Relaxed structures from a DFT study of these cases:
- atomic B on the Ru/Si-terminated CsCl-type RuSi(110) surface; 1.4 B atoms/nm²
- subsurface interstitial B under the Ru/Si-terminated CsCl-type RuSi(110) surface; 1.4 B atoms/nm²
- inward diffusion of B at the Ru/Si-terminated CsCl-type RuSi(110) surface; 1.4 B atoms/nm²
- outward diffusion of B at the Ru/Si-terminated CsCl-type RuSi(110) surface; 1.4 B atoms/nm²
- the transition state for diffusion of B into the Ru/Si-terminated CsCl-type RuSi(110) surface; 1.4 B atoms/nm²

They can include metastable forms, forms that only their symmetry keeps from distorting, and reference structures, such as a clean host or a free molecule. Many lattices were held, and may come from another functional. Learned potentials proposed many of the starting structures, and made any amorphous part.

A slab (1 B, 36 Ru and 36 Si atoms), relaxed in rev-vdW-DF2 with the first 24 atoms held:
73
Lattice="8.7915 0 0 -2.9305 8.2887 0 0 0 23.9" pbc="T T F"
Ru 4.396 0 5.5
Si 1.954 0.691 5.5
Ru -0.488 1.381 5.5
Si 5.861 2.072 5.5
Ru 3.419 2.763 5.5
Si 0.977 3.454 5.5
Ru -1.465 4.144 5.5
Si 4.884 4.835 5.5
Ru 2.442 5.526 5.5
Si 0 6.216 5.5
Ru -2.442 6.907 5.5
Si 3.907 7.598 5.5
Si 0 0 7.572
Ru 6.349 0.691 7.572
Si 3.907 1.381 7.572
Ru 1.465 2.072 7.572
Si -0.977 2.763 7.572
Ru 5.373 3.454 7.572
Si 2.93 4.144 7.572
Ru 0.488 4.835 7.572
Si -1.954 5.526 7.572
Ru 4.396 6.216 7.572
Si 1.954 6.907 7.572
Ru -0.489 7.598 7.572
Ru 4.396 0 9.625
Si 1.957 0.69 9.645
Ru -0.487 1.383 9.633
Si 5.858 2.069 9.644
Ru 3.42 2.762 9.63
Si 0.979 3.455 9.645
Ru -1.465 4.145 9.634
Si 4.882 4.834 9.646
Ru 2.441 5.527 9.63
Si 0.002 6.22 9.645
Ru 6.348 6.906 9.633
Si 3.904 7.599 9.645
Si 0 0 11.719
Ru 6.339 0.688 11.694
Si 3.908 1.378 11.738
Ru 1.472 2.075 11.7
Si 7.808 2.763 11.722
Ru 5.363 3.447 11.7
Si 2.93 4.145 11.73
Ru 0.497 4.842 11.7
Si -1.948 5.526 11.722
Ru 4.388 6.214 11.7
Si 1.952 6.912 11.738
Ru -0.478 7.602 11.695
Ru 4.396 0.001 13.737
Ru 8.291 1.374 13.712
Ru -1.466 4.145 13.719
Ru -2.431 6.916 13.712
Si 1.953 0.7 13.838
Si 5.858 2.076 13.849
Ru 3.416 2.764 13.755
Si 0.963 3.451 13.807
Si 4.896 4.839 13.807
Ru 2.444 5.525 13.754
Si 0.002 6.214 13.849
Si 3.907 7.591 13.838
Ru 6.389 0.693 15.771
Ru 1.404 2.085 15.756
Ru 5.394 3.496 15.764
Ru 0.466 4.795 15.764
Ru 4.454 6.205 15.755
Ru -0.529 7.597 15.771
Si 0 0 15.908
Si 2.929 4.146 15.929
Si 7.771 2.76 15.969
Si -1.912 5.531 15.969
B 4.395 0.002 16.079
Si 3.739 1.817 16.183
Si 2.119 6.475 16.182

A slab (1 B, 36 Ru and 36 Si atoms), relaxed in rev-vdW-DF2 with the first 24 atoms held:
73
Lattice="8.7915 0 0 -2.9305 8.2887 0 0 0 23.9" pbc="T T F"
Ru 4.396 0 5.5
Si 1.954 0.691 5.5
Ru -0.488 1.381 5.5
Si 5.861 2.072 5.5
Ru 3.419 2.763 5.5
Si 0.977 3.454 5.5
Ru -1.465 4.144 5.5
Si 4.884 4.835 5.5
Ru 2.442 5.526 5.5
Si 0 6.216 5.5
Ru -2.442 6.907 5.5
Si 3.907 7.598 5.5
Si 0 0 7.572
Ru 6.349 0.691 7.572
Si 3.907 1.381 7.572
Ru 1.465 2.072 7.572
Si -0.977 2.763 7.572
Ru 5.373 3.454 7.572
Si 2.93 4.144 7.572
Ru 0.488 4.835 7.572
Si -1.954 5.526 7.572
Ru 4.396 6.216 7.572
Si 1.954 6.907 7.572
Ru -0.489 7.598 7.572
Ru 4.402 0 9.622
Si 1.951 0.684 9.637
Ru 8.299 1.383 9.627
Si 5.863 2.077 9.642
Ru 3.423 2.77 9.632
Si 0.974 3.449 9.644
Ru -1.457 4.151 9.65
Si 4.886 4.839 9.645
Ru 2.428 5.522 9.649
Si -0.002 6.217 9.639
Ru 6.348 6.907 9.633
Si 3.907 7.604 9.643
Si 0.003 0.003 11.724
Ru 6.346 0.696 11.699
Si 3.909 1.356 11.673
Ru 1.457 2.06 11.687
Si 7.801 2.752 11.726
Ru 5.379 3.463 11.714
Si 2.933 4.149 11.717
Si 6.834 5.531 11.732
Ru 4.395 6.225 11.7
Si 1.96 6.898 11.736
Ru -0.467 7.589 11.686
Ru 0.482 4.818 11.76
Ru 4.401 0.009 13.737
Ru 8.288 1.389 13.733
Ru 3.402 2.75 13.688
Ru -2.406 6.91 13.715
Si 1.948 0.668 13.808
Si 0.935 3.447 13.812
Ru 7.278 4.138 13.834
Si 4.882 4.919 13.844
Ru 2.502 5.544 13.784
Si 3.905 7.663 13.836
Si 5.813 2.131 13.853
Si 0.013 6.22 13.865
B 2.631 3.813 15.329
Ru 1.469 2.024 15.725
Ru 6.304 0.846 15.786
Ru 5.009 3.612 15.818
Ru 0.609 4.804 15.804
Ru 4.486 6.433 15.814
Ru -0.463 7.597 15.785
Si -1.937 5.532 15.912
Si 1.962 7.013 15.902
Si -0.006 0.101 16.045
Si 3.886 1.366 15.958
Si -0.985 2.824 15.972
Si 3 4.928 17

A slab (1 B, 36 Ru and 36 Si atoms), relaxed in rev-vdW-DF2 with the first 24 atoms held:
73
Lattice="8.7915 0 0 -2.9305 8.2887 0 0 0 23.9" pbc="T T F"
Ru 4.396 0 5.5
Si 1.954 0.691 5.5
Ru -0.488 1.381 5.5
Si 5.861 2.072 5.5
Ru 3.419 2.763 5.5
Si 0.977 3.454 5.5
Ru -1.465 4.144 5.5
Si 4.884 4.835 5.5
Ru 2.442 5.526 5.5
Si 0 6.216 5.5
Ru -2.442 6.907 5.5
Si 3.907 7.598 5.5
Si 0 0 7.572
Ru 6.349 0.691 7.572
Si 3.907 1.381 7.572
Ru 1.465 2.072 7.572
Si -0.977 2.763 7.572
Ru 5.373 3.454 7.572
Si 2.93 4.144 7.572
Ru 0.488 4.835 7.572
Si -1.954 5.526 7.572
Ru 4.396 6.216 7.572
Si 1.954 6.907 7.572
Ru -0.489 7.598 7.572
Si 1.956 0.684 9.638
Ru 8.3 1.38 9.634
Si 5.861 2.072 9.648
Ru 3.423 2.765 9.634
Si 0.975 3.46 9.638
Ru -1.46 4.145 9.639
Si 4.883 4.831 9.648
Ru 2.44 5.524 9.647
Si 0 6.217 9.621
Ru -2.44 6.909 9.647
Si 3.909 7.602 9.648
Ru 1.461 8.288 9.639
Ru 1.466 2.072 11.632
Ru 6.347 0.688 11.7
Si 3.922 1.367 11.734
Si 7.8 2.777 11.734
Ru 5.375 3.456 11.7
Si 2.928 4.16 11.735
Ru 0.48 4.85 11.706
Si 6.829 5.521 11.73
Ru 4.396 6.217 11.718
Si 1.964 6.913 11.73
Ru -0.479 7.583 11.706
Si 5.865 8.273 11.735
Ru 8.246 1.365 13.744
Ru 3.477 2.779 13.744
B 1.466 2.072 13.785
Ru 7.284 4.158 13.77
Ru 2.456 5.561 13.764
Ru 6.337 6.872 13.764
Ru 1.508 8.275 13.77
Si 2.094 0.311 13.898
Si 5.862 2.072 13.868
Si 0.838 3.834 13.898
Si 4.846 4.829 13.873
Si 0.001 6.217 13.912
Si 3.947 7.605 13.873
Ru 6.369 0.699 15.803
Ru 1.466 2.073 15.847
Ru 5.354 3.446 15.804
Ru 4.397 6.217 15.803
Ru 0.479 4.866 15.897
Ru -0.477 7.568 15.897
Si 3.917 1.354 16.026
Si -0.985 2.791 16.026
Si 2.92 4.161 16.027
Si -2.918 8.274 16.027
Si 6.808 5.505 16.062
Si 1.985 6.929 16.062

A slab (1 B, 36 Ru and 36 Si atoms), relaxed in rev-vdW-DF2 with the first 24 atoms held:
73
Lattice="8.7915 0 0 -2.9305 8.2887 0 0 0 23.9" pbc="T T F"
Ru 4.396 0 5.5
Si 1.954 0.691 5.5
Ru -0.488 1.381 5.5
Si 5.861 2.072 5.5
Ru 3.419 2.763 5.5
Si 0.977 3.454 5.5
Ru -1.465 4.144 5.5
Si 4.884 4.835 5.5
Ru 2.442 5.526 5.5
Si 0 6.216 5.5
Ru -2.442 6.907 5.5
Si 3.907 7.598 5.5
Si 0 0 7.572
Ru 6.349 0.691 7.572
Si 3.907 1.381 7.572
Ru 1.465 2.072 7.572
Si -0.977 2.763 7.572
Ru 5.373 3.454 7.572
Si 2.93 4.144 7.572
Ru 0.488 4.835 7.572
Si -1.954 5.526 7.572
Ru 4.396 6.216 7.572
Si 1.954 6.907 7.572
Ru -0.489 7.598 7.572
Si 1.953 0.69 9.633
Ru 8.304 1.375 9.647
Si 5.903 2.084 9.61
Ru 3.412 2.771 9.63
Si 0.971 3.463 9.648
Ru 7.319 4.143 9.648
Ru 2.44 5.525 9.648
Si 0.004 6.206 9.647
Ru -2.443 6.909 9.645
Ru 1.464 8.278 9.629
Si 4.883 4.847 9.653
Si 3.919 7.591 9.654
Si 4.13 1.46 11.499
Ru 6.356 0.68 11.722
Ru 1.406 2.097 11.694
Ru 5.367 3.469 11.724
Ru 0.473 4.83 11.719
Ru 4.391 6.214 11.726
Ru -0.513 7.541 11.694
Si 7.805 2.765 11.766
Si 2.917 4.158 11.755
Si -1.953 5.532 11.765
Si 1.958 6.888 11.757
Si 5.86 8.27 11.784
B 2.856 1.008 12.829
Ru 8.233 1.377 13.779
Ru 3.384 2.804 13.838
Ru 7.29 4.131 13.768
Ru 2.407 5.512 13.766
Ru 6.307 6.857 13.788
Ru 1.472 8.237 13.838
Si 5.824 2.071 13.902
Si 0.925 3.436 13.917
Si 4.846 4.821 13.893
Si -0.045 6.199 13.921
Si 3.887 7.577 13.904
Si 1.649 0.582 14.232
Ru 6.302 0.681 15.843
Ru 5.33 3.432 15.833
Ru 0.458 4.821 15.834
Ru 4.357 6.2 15.835
Ru 1.374 2.092 15.936
Ru -0.538 7.53 15.939
Si 2.891 4.132 16.031
Si 1.923 6.89 16.02
Si 3.848 1.361 16.063
Si 7.747 2.777 16.053
Si 6.794 5.469 16.05
Si 5.774 8.264 16.185

A slab (1 B, 36 Ru and 36 Si atoms), relaxed in rev-vdW-DF2 with the first 24 atoms held:
73
Lattice="8.7915 0 0 -2.9305 8.2887 0 0 0 23.9" pbc="T T F"
Ru 4.396 0 5.5
Si 1.954 0.691 5.5
Ru -0.488 1.381 5.5
Si 5.861 2.072 5.5
Ru 3.419 2.763 5.5
Si 0.977 3.454 5.5
Ru -1.465 4.144 5.5
Si 4.884 4.835 5.5
Ru 2.442 5.526 5.5
Si 0 6.216 5.5
Ru -2.442 6.907 5.5
Si 3.907 7.598 5.5
Si 0 0 7.572
Ru 6.349 0.691 7.572
Si 3.907 1.381 7.572
Ru 1.465 2.072 7.572
Si -0.977 2.763 7.572
Ru 5.373 3.454 7.572
Si 2.93 4.144 7.572
Ru 0.488 4.835 7.572
Si -1.954 5.526 7.572
Ru 4.396 6.216 7.572
Si 1.954 6.907 7.572
Ru -0.489 7.598 7.572
Ru 4.391 0.014 9.634
Si 1.935 0.682 9.643
Si 5.88 2.08 9.643
Ru 3.424 2.749 9.634
Si 0.976 3.437 9.647
Ru -1.461 4.147 9.649
Si 4.9 4.823 9.648
Ru 2.442 5.526 9.586
Si -0.016 6.228 9.648
Ru 6.345 6.904 9.649
Si 3.908 7.614 9.647
Ru -0.488 1.381 9.652
Ru 6.365 0.721 11.726
Ru 1.45 2.041 11.726
Ru 5.407 3.442 11.727
Ru 0.434 4.82 11.725
B 2.442 5.525 11.743
Ru 4.449 6.231 11.724
Ru -0.523 7.609 11.727
Si 3.907 1.381 11.773
Si -0.941 2.77 11.761
Si 3.066 3.768 11.77
Si -1.954 5.525 11.762
Si 1.818 7.283 11.769
Si 5.825 8.281 11.761
Ru 4.386 0.028 13.817
Ru -0.488 1.38 13.761
Ru 3.428 2.735 13.817
Ru -1.461 4.144 13.767
Ru 6.344 6.904 13.766
Si 1.934 0.68 13.916
Si 5.881 2.081 13.916
Si 0.977 3.436 13.911
Si 4.899 4.821 13.909
Ru 2.442 5.525 13.863
Si -0.016 6.229 13.909
Si 3.907 7.614 13.911
Ru 6.353 0.699 15.837
Ru 1.462 2.062 15.836
Ru 5.374 3.447 15.838
Ru 0.473 4.829 15.828
Ru 4.411 6.221 15.828
Ru -0.491 7.603 15.837
Si -0.974 2.762 16.039
Si 2.931 4.136 16.019
Si -1.954 5.525 16.029
Si 1.952 6.914 16.019
Si 5.858 8.288 16.04
Si 3.907 1.38 16.135

A slab (1 B, 36 Ru and 36 Si atoms), relaxed in rev-vdW-DF2 with the first 24 atoms held:
73
Lattice="8.7915 0 0 -2.9305 8.2887 0 0 0 23.9" pbc="T T F"
Ru 4.396 0 5.5
Si 1.954 0.691 5.5
Ru -0.488 1.381 5.5
Si 5.861 2.072 5.5
Ru 3.419 2.763 5.5
Si 0.977 3.454 5.5
Ru -1.465 4.144 5.5
Si 4.884 4.835 5.5
Ru 2.442 5.526 5.5
Si 0 6.216 5.5
Ru -2.442 6.907 5.5
Si 3.907 7.598 5.5
Si 0 0 7.572
Ru 6.349 0.691 7.572
Si 3.907 1.381 7.572
Ru 1.465 2.072 7.572
Si -0.977 2.763 7.572
Ru 5.373 3.454 7.572
Si 2.93 4.144 7.572
Ru 0.488 4.835 7.572
Si -1.954 5.526 7.572
Ru 4.396 6.216 7.572
Si 1.954 6.907 7.572
Ru -0.489 7.598 7.572
Si 1.952 0.694 9.635
Ru 8.302 1.381 9.629
Si 5.861 2.074 9.645
Ru 3.423 2.765 9.638
Si 0.977 3.449 9.636
Ru 7.325 4.143 9.635
Si 4.888 4.836 9.646
Ru 2.441 5.524 9.643
Si -0.001 6.215 9.643
Ru -2.436 6.908 9.634
Si 3.912 7.594 9.642
Ru 1.455 8.284 9.638
Ru 6.349 0.689 11.688
Si 3.91 1.379 11.72
Ru 1.462 2.068 11.693
Si -0.974 2.761 11.72
Ru 5.379 3.454 11.716
Si 2.938 4.14 11.725
Ru 0.471 4.83 11.713
Si 6.832 5.521 11.722
Ru 4.413 6.219 11.706
Si 1.973 6.913 11.719
Ru -0.503 7.589 11.721
Si -2.93 8.286 11.719
Ru 4.413 0.005 13.723
Ru 8.29 1.374 13.729
Ru 3.41 2.755 13.734
Ru 2.459 5.512 13.714
Si 1.955 0.71 13.825
Si 5.86 2.068 13.828
Si 0.983 3.434 13.83
Ru 7.301 4.132 13.795
Si 0.094 6.247 13.76
Ru 6.32 6.897 13.8
Si 3.897 7.594 13.836
Si 4.875 4.825 13.89
B -1.32 5.757 15.273
Ru 0.546 4.854 15.749
Ru -0.438 7.64 15.744
Ru 6.345 0.696 15.773
Ru 1.419 2.05 15.78
Ru 5.29 3.387 15.82
Ru 4.289 6.198 15.826
Si 7.796 2.76 15.925
Si 2.906 4.082 15.906
Si 5.82 8.266 15.919
Si 3.884 1.386 16.031
Si 1.938 6.952 15.981
Si 6.249 5.304 16.886

A slab (1 B, 36 Ru and 36 Si atoms), relaxed in rev-vdW-DF2 with the first 24 atoms held:
73
Lattice="8.7915 0 0 -2.9305 8.2887 0 0 0 23.9" pbc="T T F"
Ru 4.396 0 5.5
Si 1.954 0.691 5.5
Ru -0.488 1.381 5.5
Si 5.861 2.072 5.5
Ru 3.419 2.763 5.5
Si 0.977 3.454 5.5
Ru -1.465 4.144 5.5
Si 4.884 4.835 5.5
Ru 2.442 5.526 5.5
Si 0 6.216 5.5
Ru -2.442 6.907 5.5
Si 3.907 7.598 5.5
Si 0 0 7.572
Ru 6.349 0.691 7.572
Si 3.907 1.381 7.572
Ru 1.465 2.072 7.572
Si -0.977 2.763 7.572
Ru 5.373 3.454 7.572
Si 2.93 4.144 7.572
Ru 0.488 4.835 7.572
Si -1.954 5.526 7.572
Ru 4.396 6.216 7.572
Si 1.954 6.907 7.572
Ru -0.489 7.598 7.572
Si 1.956 0.687 9.647
Ru 3.425 2.758 9.646
Si 0.982 3.453 9.643
Ru 7.312 4.138 9.619
Si 4.884 4.841 9.641
Ru 2.441 5.521 9.61
Si -0.001 6.211 9.64
Ru -2.428 6.918 9.622
Si 3.905 7.599 9.642
Ru 1.464 8.286 9.647
Ru -0.489 1.381 9.656
Si 5.857 2.079 9.652
Ru 4.398 6.225 11.647
Ru 6.323 0.695 11.742
Si 3.911 1.378 11.744
Ru 1.497 2.066 11.737
Si -0.963 2.768 11.704
Ru 5.394 3.469 11.724
Si 2.944 4.15 11.711
Ru 0.478 4.822 11.654
Si 6.826 5.541 11.713
Si 1.942 6.907 11.71
Ru -0.503 7.584 11.721
Si 5.847 8.287 11.749
Ru 2.44 5.524 13.624
Ru -1.409 4.232 13.718
Ru 6.232 6.946 13.726
Ru -0.506 1.451 13.76
Ru 3.492 2.783 13.793
Si 1.026 3.428 13.808
Si 4.854 4.899 13.847
Si 0.016 6.221 13.82
Si 3.842 7.641 13.837
Ru 1.396 8.278 13.8
Si 1.934 0.636 13.883
Si 5.883 2.152 13.861
Ru 0.709 4.81 15.742
Si 8.688 0.016 15.841
Ru 6.295 0.81 15.782
Ru 1.509 2.012 15.782
Ru 5.544 3.73 15.813
B -1.341 5.016 15.758
Ru 4.085 6.262 15.807
Ru -0.667 7.326 15.826
Si 3.89 1.382 15.991
Si -0.89 2.798 16.003
Si 3.06 3.977 15.973
Si 1.787 7.108 16.093
Si 6.157 6.051 16.908
